Relaxed crystal structures

Al2SeS2 (I41md), relaxed in r2SCAN:
{"group": "I4_1md", "cell": {"a": 6.864, "c": 10.427}, "sites": [["Al", "8b", 0, 0.2249, 0], ["Se", "4a", 0, 0, 0.618], ["S", "8b", 0, 0.2548, 0.2173]]}

Al2SeS2 (Cc), relaxed in r2SCAN:
{"group": "Cc", "cell": {"a": 11.449, "b": 6.641, "c": 7.064, "beta": 121.39}, "sites": [["Al", "4a", 0.125, 0.0893, 0.375], ["Al", "4a", 0.4653, 0.0685, 0.3926], ["S", "4a", 0.0043, 0.0942, -0.0061], ["S", "4a", 0.3317, 0.0725, 0.011], ["Se", "4a", 0.6721, 0.0947, 0.0327]]}
